Relaxed structures: amorphous Si23Ge16Sb10Te51

A learned potential made each cell by melting and quenching, and DFT then relaxed it at 0 K.

A cell of the glass, with its volume free (16 Ge, 10 Sb, 23 Si and 51 Te atoms), relaxed in r2SCAN+rVV10:
100
Lattice="14.9374 0 0 0 14.9374 0 0 0 14.9374" pbc="T T T"
Te 11.798 10.2 0.154
Te 12.488 14.819 0.215
Te 12.15 4.167 0.413
Te 5.338 1.194 0.465
Si 7.204 2.918 0.469
Te 2.702 9.871 0.752
Te 3.117 2.723 1.012
Ge 0.777 11.624 1.031
Te 1.571 14.07 1.501
Te 4.493 6.944 1.966
Te 13.871 7.41 2.017
Ge 0.848 5.571 2.079
Te 8.688 7.542 2.199
Si 11.92 11.383 2.387
Ge 11.602 13.776 2.415
Si 7.371 3.87 2.633
Te 8.995 14.085 2.712
Te 0.048 3.204 2.876
Si 6.707 6.138 2.912
Te 14.285 10.82 3.213
Te 6.862 10.64 3.324
Te 9.805 3.702 3.392
Ge 2.568 2.62 3.56
Ge 2.603 6.277 3.714
Ge 10.442 6.339 3.948
Sb 5.205 12.842 3.931
Ge 1.611 13.641 4.02
Te 6.086 2.431 4.26
Te 10.628 10.419 4.307
Si 8.685 12.063 4.297
Te 2.902 11.361 4.451
Si 14.468 12.872 4.819
Te 12.467 14.408 4.819
Si 3.108 4.397 5.113
Si 6.453 6.38 5.206
Te 1.172 7.877 5.241
Sb 2.835 0.637 5.355
Si 5.359 4.379 5.81
Sb 14.33 5.67 5.842
Te 5.298 8.459 6.023
Ge 8.878 3.687 6.145
Te 8.796 6.484 6.225
Te 0.438 1.664 6.438
Si 8.11 12.952 6.491
Si 1.316 4.049 6.638
Te 5.637 12.683 6.718
Te 8.94 0.397 6.792
Te 12.057 8.509 7.03
Te 0.258 11.81 6.955
Te 11.411 3.174 7.113
Sb 12.466 11.443 7.71
Ge 6.51 3.812 7.855
Sb 3.682 6.983 7.881
Te 5.112 1.577 8.142
Si 13.599 6.827 8.063
Te 12.66 14.482 8.471
Te 9.172 11.998 8.604
Si 10.215 14.347 8.779
Te 1.708 4.319 9.124
Te 1.849 0.054 9.318
Te 0.417 8.003 9.388
Si 3.105 2.242 9.469
Te 5.574 5.664 9.483
Ge 11.034 3.724 9.611
Te 6.652 9.353 9.617
Te 2.711 11.061 9.7
Ge 12.326 5.772 9.826
Ge 4.077 8.835 9.827
Te 8.579 4.218 10.283
Te 13.16 11.525 10.423
Sb 11.073 7.964 10.653
Te 5.735 13.753 10.725
Ge 13.56 9.016 11.044
Te 9.495 0.389 11.102
Si 3.462 14.802 11.276
Sb 12.038 2.038 11.504
Te 13.812 4.755 11.756
Te 3.72 2.297 11.933
Si 6.818 10.071 11.998
Te 3.473 7.602 12.122
Te 9.251 10.749 12.234
Si 3.157 11.381 12.161
Si 5.455 11.911 12.43
Si 9.155 4.887 12.678
Ge 10.451 6.913 13.03
Te 2.103 13.509 12.978
Si 14.786 9.216 13.155
Si 2.2 9.514 13.191
Sb 10.814 13.498 13.156
Ge 10.599 3.144 13.524
Si 12.577 5.968 13.659
Te 6.88 4.847 13.828
Te 6.617 8.316 13.782
Sb 14.027 11.59 13.904
Te 1.425 5.734 14.456
Si 14.343 7.281 14.472
Ge 9.209 8.675 14.455
Te 6.076 12.734 14.729
Sb 8.818 12.011 14.828
Te 9.154 1.417 14.853

A cell of the glass, with its volume free (16 Ge, 10 Sb, 23 Si and 51 Te atoms), relaxed in r2SCAN+rVV10:
100
Lattice="14.7744 0 0 0 14.7744 0 0 0 14.7744" pbc="T T T"
Te 14.317 4.092 0.683
Ge 2.996 7.669 0.761
Te 11.847 7.64 0.868
Te 7.39 1.279 0.962
Te 2.434 11.632 1.012
Te 12.899 12.766 1.045
Ge 8.225 13.578 1.25
Ge 3.892 0.932 1.352
Ge 1.853 14.218 1.425
Te 11.541 1.872 1.451
Te 5.067 6.03 1.512
Sb 10.287 9.849 1.485
Te 7.78 8.468 1.668
Sb 5.947 12.274 1.879
Si 3.022 4.695 2.004
Sb 10.446 5.527 2.304
Te 1.253 6.403 2.593
Te 10.091 13.629 3.1
Si 6.853 10.234 3.229
Te 14.692 10.016 3.271
Si 13.983 12.453 3.32
Te 3.184 2.6 3.38
Te 7.751 4.201 3.376
Te 0.854 14.244 3.847
Te 12.621 4.688 4.108
Si 10.406 9.464 4.063
Te 6.195 13.97 4.086
Te 4.761 9.368 4.24
Si 10.064 7.163 4.337
Si 12.656 9.84 4.78
Ge 8.487 10.704 4.939
Ge 3.173 11.589 4.906
Si 8.436 13.147 4.947
Ge 10.267 1.805 5.042
Si 8.32 5.815 5.17
Te 12.474 12.301 5.421
Si 11.847 6.51 5.68
Te 12.742 1.091 6.158
Sb 14.361 3.37 6.311
Sb 6.44 7.096 6.482
Te 13.593 8.144 6.454
Te 9.357 4.019 6.768
Si 7.755 9.347 6.765
Te 4.252 13.287 6.836
Te 9.011 14.764 6.776
Te 2.098 9.944 6.858
Te 5.647 3.56 7.284
Te 1.816 1.695 7.368
Te 2.125 5.835 7.431
Si 11.106 5.623 7.695
Te 10.064 9.32 7.843
Te 0.513 13.172 7.985
Si 3.258 3.744 8.127
Te 6.159 10.527 8.308
Si 2.739 11.901 8.258
Sb 13.33 11.211 8.692
Te 13.067 4.385 8.814
Ge 7.418 6.674 8.969
Si 9.801 7.112 9.029
Sb 12.722 0.982 9.502
Si 6.675 4.399 9.5
Ge 0.517 5.978 9.665
Te 8.693 2.527 9.78
Sb 0.827 0.544 10.003
Si 6.16 8.609 9.986
Te 11.809 13.152 10.032
Te 7.874 13.387 9.962
Te 4.48 1.007 10.202
Te 0.381 9.577 10.269
Si 3.469 3.291 10.391
Te 3.674 8.175 10.394
Te 3.769 12.237 10.561
Te 1.04 3.602 11.063
Ge 10.494 7.636 11.286
Si 8.11 0.648 11.43
Sb 10.606 3.873 11.547
Te 5.172 4.792 11.509
Te 11.339 10.103 11.529
Te 12.75 6.503 11.986
Ge 12.047 1.588 12.119
Si 13.531 8.941 12.074
Ge 7.021 9.538 12.098
Ge 3.283 10.182 12.114
Ge 7.496 12.099 12.186
Te 0.179 13.049 12.491
Sb 5.897 1.252 12.722
Si 9.979 0.518 12.837
Te 8.544 7.618 13.063
Te 2.348 6.172 13.283
Te 5.477 13.309 13.406
Si 1.404 11.044 13.546
Te 8.934 4.148 13.778
Te 9.695 12.889 13.784
Te 2.706 1.946 13.876
Te 5.174 9.63 13.936
Ge 13.383 1.895 14.308
Te 14.518 9.322 14.348
Si 9.577 1.886 14.684
Ge 14.613 14.451 14.726
Si 1.981 4.178 14.763

A cell of the glass, with its volume free (16 Ge, 10 Sb, 23 Si and 51 Te atoms), relaxed in r2SCAN+rVV10:
100
Lattice="14.7723 0 0 0 14.7723 0 0 0 14.7723" pbc="T T T"
Ge 8.197 7.708 0.003
Te 14.31 12.102 0.372
Ge 1.353 0.973 0.565
Ge 8.857 9.841 1.143
Ge 5.833 12.618 1.243
Ge 7.897 1.774 1.322
Te 2.509 9.38 1.317
Te 11.136 6.024 1.378
Sb 7.872 5.631 1.745
Te 4.983 5.927 1.945
Te 13.97 0.728 1.959
Te 10.526 2.026 1.954
Te 2.742 2.708 2.082
Te 6.61 10.266 2.353
Te 10.984 10.037 2.65
Te 7.81 14.021 2.604
Te 14.389 6.621 2.973
Te 3.692 12.677 3.01
Ge 0.058 2.949 3.305
Si 10.868 7.651 3.34
Ge 1.223 8.628 3.485
Te 6.902 3.338 3.941
Te 14.569 10.712 4.171
Te 8.64 6.889 4.259
Si 10.459 1.42 4.352
Si 3.206 1.705 4.412
Sb 5.288 7.281 4.412
Si 4.293 14.397 4.703
Ge 12.728 7.3 4.901
Te 10.72 13.736 4.932
Ge 6.673 14.165 5.005
Te 1.639 5.03 5.271
Te 0.891 1.258 5.436
Si 8.724 2.533 5.507
Si 5.626 4.89 5.521
Te 12.35 2.611 5.612
Sb 2.678 7.685 5.6
Si 3.688 3.602 5.765
Si 13.533 9.374 6.027
Te 7.114 11.8 6.08
Sb 4.488 10.882 6.529
Ge 10.365 4.026 6.724
Sb 11.29 10.39 6.918
Te 3.363 13.679 6.886
Te 7.673 0.84 7.023
Sb 12.067 6.123 7.218
Te 9.929 7.915 7.248
Te 6.15 8.423 7.35
Te 13.798 12.932 7.29
Ge 0.974 3.072 7.64
Sb 11.44 14.509 7.602
Te 6.895 4.962 7.693
Te 0.514 9.418 7.952
Te 3.687 2.448 8.077
Te 2.908 6.402 9.017
Te 10.535 2.78 9.209
Si 14.108 11.345 9.242
Ge 4.873 4.618 9.346
Si 12.02 10.338 9.426
Te 4.09 10.944 9.395
Te 14.363 1.253 9.525
Ge 4.677 8.386 9.521
Ge 6.898 12.391 9.529
Te 8.25 10.042 9.862
Te 9.696 13.637 9.854
Sb 13.064 3.701 10.038
Te 6.501 1.549 10.39
Te 3.194 14.375 10.402
Te 12.248 8.058 10.532
Te 8.372 6.368 10.646
Si 10.288 11.299 10.62
Ge 9.411 4.093 11.265
Si 6.108 5.504 11.345
Si 0.167 11.998 11.399
Te 2.679 3.26 11.848
Sb 1.149 5.64 11.765
Si 5.082 7.518 11.804
Si 5.233 14.647 11.912
Si 14.636 0.867 12.05
Te 1.655 10.064 12.122
Si 1.401 13.888 12.081
Te 6.469 12.544 12.216
Si 7.78 2.598 12.29
Te 11.469 4.717 12.718
Si 11.13 11.039 12.815
Te 12.406 14.758 12.847
Si 11.808 8.763 12.941
Si 13.124 12.323 12.887
Te 3.08 7.048 13.265
Si 0.882 2.454 13.443
Te 6.256 4.21 13.503
Te 6.233 8.964 13.519
Te 8.839 0.875 13.687
Ge 10.334 6.981 13.75
Te 4.595 0.778 14.149
Te 14.7 4.607 14.255
Te 13.678 8.131 14.55
Si 0.643 9.924 14.456
Te 9.512 11.968 14.506
Sb 2.547 13.5 14.456

A cell of the glass, with its volume free (16 Ge, 10 Sb, 23 Si and 51 Te atoms), relaxed in r2SCAN+rVV10:
100
Lattice="14.8177 0 0 0 14.8177 0 0 0 14.8177" pbc="T T T"
Te 13.075 0.021 0.097
Si 3.753 5.903 0.222
Te 3.034 9.792 0.304
Te 10.45 2.714 0.353
Ge 4.731 3.739 0.405
Si 1.768 1.589 0.656
Ge 8.601 11.824 0.712
Te 14.152 11.171 0.772
Ge 5.458 14.488 0.846
Te 7.152 4.192 1.282
Ge 12.921 5.634 1.338
Ge 5.317 10.557 1.605
Si 14.478 1.381 1.713
Si 1.576 10.959 1.892
Te 7.635 8.155 1.997
Si 2.318 13.126 2.053
Te 7.89 14.75 2.122
Te 3.693 2.143 2.213
Te 10.919 9.621 2.274
Si 13.391 9.424 2.403
Te 14.665 7.279 2.559
Ge 13.637 3.495 2.72
Si 6.312 6.114 2.737
Te 3.825 6.556 2.658
Te 4.626 13.035 3.021
Te 10.824 5.852 3.185
Te 11.411 13.657 3.396
Sb 0.497 14.404 3.472
Te 9.816 2.544 4.371
Te 0.856 3.808 4.412
Si 11.936 3.907 4.437
Te 1.605 10.278 4.371
Si 13.881 10.438 4.4
Si 13.495 12.763 4.517
Ge 10.34 8.26 4.592
Te 5.774 9.64 5.059
Te 6.904 5.563 5.153
Te 9.052 11.552 5.342
Ge 11.001 0.486 5.403
Ge 0.465 1.465 5.407
Te 7.036 0.404 5.645
Te 12.551 9.066 6.026
Si 5.463 7.394 6.165
Te 3.011 6.767 6.334
Te 3.384 13.839 6.378
Te 4.061 2.834 6.531
Ge 9.172 13.924 6.496
Ge 13.174 0.908 6.574
Sb 13.062 4.964 6.629
Si 7.26 10.639 6.876
Si 2.236 1.169 7.036
Te 13.601 13.171 7.038
Te 10.64 6.159 7.516
Si 5.628 14.38 7.531
Te 2.826 9.994 7.835
Te 9.184 2.495 7.99
Ge 3.655 4.905 8.072
Si 6.479 12.362 8.319
Si 5.929 7.641 8.438
Te 8.13 8.885 8.523
Sb 12.871 2.712 8.558
Te 6.113 5.186 9.029
Te 14.197 9.154 9.123
Te 8.777 13.268 9.072
Sb 2.581 12.377 9.199
Ge 10.636 4.251 9.45
Te 1.655 0.841 9.483
Sb 5.378 1.235 9.551
Ge 11.548 9.755 9.723
Si 0.363 2.97 9.831
Te 1.707 5.12 9.86
Sb 3.828 8.303 9.872
Si 5.02 12.1 10.143
Sb 8.193 1.22 10.271
Ge 13.702 6.746 10.744
Ge 14.085 13.4 10.79
Te 11.09 7.504 11.288
Te 11.481 0.952 11.391
Si 14.515 10.012 11.464
Te 5.113 10.076 11.63
Te 8.864 4.148 11.714
Te 5.353 14.091 11.652
Te 12.395 11.373 11.893
Te 1.38 11.899 11.854
Si 14.76 2.571 12.136
Si 13.757 0.443 12.497
Si 10.912 3.053 12.739
Te 4.215 2.767 12.818
Te 13.097 4.416 12.822
Te 0.174 8.019 12.83
Te 5.019 7.02 13.31
Te 8.981 9.85 13.403
Si 1.811 2.997 13.593
Te 9.931 13.312 13.69
Sb 11.198 8.221 14.175
Sb 8.386 7.177 14.264
Te 6.173 12.021 14.311
Sb 8.49 0.808 14.369
Te 2.36 14.115 14.558
Te 1.318 5.242 14.676

A cell of the glass, with its volume free (16 Ge, 10 Sb, 23 Si and 51 Te atoms), relaxed in r2SCAN+rVV10:
100
Lattice="14.8347 0 0 0 14.8347 0 0 0 14.8347" pbc="T T T"
Si 11.063 11.055 0.003
Te 14.678 12.199 0.045
Si 2.786 1.513 0.54
Te 13.758 6.398 0.526
Te 6.467 13.595 0.641
Ge 0.838 8.18 0.749
Te 7.37 9.588 0.664
Te 3.563 10.394 0.769
Si 4.089 12.877 0.76
Te 10.156 13.214 0.839
Si 0.372 4.427 0.882
Si 13.939 2.537 1.238
Te 5.075 2.105 1.467
Si 14.421 10.181 1.525
Ge 3.71 4.322 1.651
Te 11.993 9.531 1.813
Ge 12.469 14.27 1.83
Te 1.089 1.337 2.498
Sb 8.596 1.455 2.47
Sb 4.914 6.54 2.51
Te 12.225 3.54 2.787
Si 11.105 1.262 3.016
Te 2.173 7.361 2.979
Sb 1.529 4.424 3.227
Te 3.658 13.208 3.257
Te 0.552 10.93 3.735
Te 7.823 11.97 3.775
Te 7.692 3.546 4.144
Si 5.437 11.833 4.549
Te 13.499 7.216 4.596
Te 8.632 7.976 4.59
Sb 7.46 14.683 4.6
Te 4.727 9.389 4.736
Ge 5.276 2.461 4.892
Te 4.42 5.105 4.912
Ge 11.272 0.979 5.417
Ge 13.872 9.701 5.498
Te 11.315 10.76 5.563
Te 13.438 14.172 5.693
Te 2.409 0.547 6.245
Te 14.464 3.306 6.19
Si 6.768 8.749 6.185
Te 10.447 4.868 6.335
Si 10.284 8.543 6.435
Si 11.961 6.904 6.564
Te 9.331 14.736 6.709
Te 5.318 12.959 6.752
Ge 12.02 2.871 6.855
Si 0.096 0.989 7
Te 2.468 7.562 7.072
Te 1.909 11.808 7.132
Te 6.507 6.549 7.579
Te 5.383 2.8 7.731
Sb 7.389 10.796 7.82
Sb 12.621 12.323 7.818
Ge 14.538 10.398 7.863
Si 2.954 9.778 8.177
Ge 3.432 1.336 8.541
Te 13.182 7.521 8.672
Sb 8.964 8.341 8.684
Ge 5.193 9.809 9.095
Ge 14.686 5.221 9.242
Si 14.53 1.017 9.326
Te 12.097 1.859 9.45
Ge 1.799 6.89 9.538
Te 8.276 3.539 9.718
Te 7.828 13.386 9.717
Si 5.787 7.583 9.823
Te 3.762 13.895 9.882
Te 1.574 2.54 10.114
Sb 10.453 5.273 10.268
Te 1.67 9.442 10.326
Te 14.542 13.456 10.28
Te 10.628 10.067 10.369
Te 4.05 6.047 10.802
Ge 11.932 7.765 11.414
Te 4.59 11.01 11.466
Si 7.422 7.837 11.561
Ge 7.236 11.921 11.66
Ge 11.852 3.47 11.791
Te 14.07 4.998 11.836
Te 12.106 13.355 11.804
Te 5.073 2.501 11.852
Si 8.568 9.914 11.858
Si 7.599 2.681 12.007
Si 8.97 6.144 12.205
Ge 4.728 14.797 12.168
Te 13.828 9.308 12.561
Te 8.751 0.652 13.012
Si 6.824 13.85 13.009
Si 12.814 11.451 13.334
Te 2.253 7.503 13.445
Si 4.165 9.205 13.435
Te 8.156 4.368 13.809
Sb 2.649 14.252 13.819
Te 10.464 7.346 13.922
Sb 6.125 7.592 13.884
Si 9.367 9.648 14.012
Te 2.284 3.763 14.118
Te 12.953 0.994 14.442

A cell of the glass, with its volume free (16 Ge, 10 Sb, 23 Si and 51 Te atoms), relaxed in r2SCAN+rVV10:
100
Lattice="14.842 0 0 0 14.842 0 0 0 14.842" pbc="T T T"
Te 9.416 3.043 0.101
Ge 8.178 7.219 0.069
Ge 1.894 14.776 0.07
Te 14.235 12.095 0.391
Te 4.266 13.757 0.473
Si 11.222 1.299 0.976
Te 6.724 3.411 1.098
Te 12.92 4.914 1.309
Te 3.848 4.896 1.599
Si 11.968 7.172 1.58
Te 13.82 8.863 1.604
Te 4.334 8.802 1.741
Te 8.863 10.511 1.889
Sb 8.259 5.536 2.267
Ge 6.834 12.194 2.349
Te 0.529 0.226 2.355
Ge 10.861 3.523 2.595
Sb 1.674 3.789 3.069
Ge 10.969 0.075 3.232
Si 4.34 6.747 3.241
Si 5.546 10.352 3.389
Te 1.625 11.033 3.439
Te 11.693 11.965 3.465
Te 10.565 7.487 3.672
Te 0.482 6.221 3.792
Si 6.515 6.484 4.048
Te 8.951 1.518 4.35
Te 4.28 13.961 4.388
Si 3.828 11.436 4.614
Si 1.834 14.551 4.562
Sb 9.352 10.319 4.705
Te 13.018 0.694 4.788
Te 7.526 12.525 5.016
Sb 2.664 7.371 5.135
Te 6.729 8.799 5.144
Si 13.224 13.029 5.13
Te 5.391 2.689 5.207
Si 0.69 12.587 5.192
Te 12.21 4.07 5.321
Si 2.959 3.455 5.369
Si 6.448 4.91 5.834
Ge 11.94 6.677 5.919
Si 10.114 2.907 6.115
Te 1.59 1.531 6.352
Te 14.5 9.087 6.398
Si 8.516 4.466 6.918
Ge 2.722 5.347 6.903
Te 3.694 10.608 7.017
Ge 9.64 13.169 6.999
Ge 1.12 11.134 7.124
Ge 11.947 9.856 7.152
Te 9.601 6.697 7.296
Te 12.485 12.561 7.5
Te 5.177 5.911 7.756
Ge 0.598 6.673 7.908
Te 9.081 10.75 7.926
Te 11.155 1.589 8.003
Te 7.436 14.631 8.527
Sb 4.988 1.21 9.076
Te 7.682 3.698 9.21
Sb 3.041 13.877 9.163
Si 9.088 1.597 9.39
Te 2.45 7.96 9.428
Sb 6.48 11.733 9.533
Te 0.348 11.65 9.64
Te 6.369 8.792 9.928
Te 11.689 9.225 9.892
Te 13.892 5.501 10.037
Te 14.285 1.462 10.393
Te 10.729 12.878 10.702
Te 2.946 4.502 10.926
Sb 9.127 7.45 10.875
Si 1.347 9.684 10.868
Si 4.325 12.445 10.98
Ge 1.747 0.394 11.078
Si 13.086 7.579 11.188
Ge 8.35 12.041 11.455
Te 9.717 1.857 11.799
Te 5.46 1.488 11.92
Si 3.003 2.24 11.928
Ge 0.544 4.649 12.268
Ge 8.88 9.741 12.284
Sb 5.203 7.939 12.36
Te 3.257 10.55 12.394
Si 11.157 14.669 12.401
Si 13.463 0.346 12.531
Si 14.754 8.64 12.454
Te 11.368 6.227 12.623
Te 7.434 5.835 12.742
Ge 5.073 13.804 12.835
Sb 0.603 13.432 12.889
Te 1.29 6.955 13.636
Te 7.535 13.355 13.55
Te 11.026 10.129 13.934
Te 6.911 9.498 14.134
Si 13.719 9.933 14.18
Te 2.293 2.476 14.319
Te 13.282 2.03 14.444
Si 10.576 7.707 14.592
Te 10.716 13.865 14.759
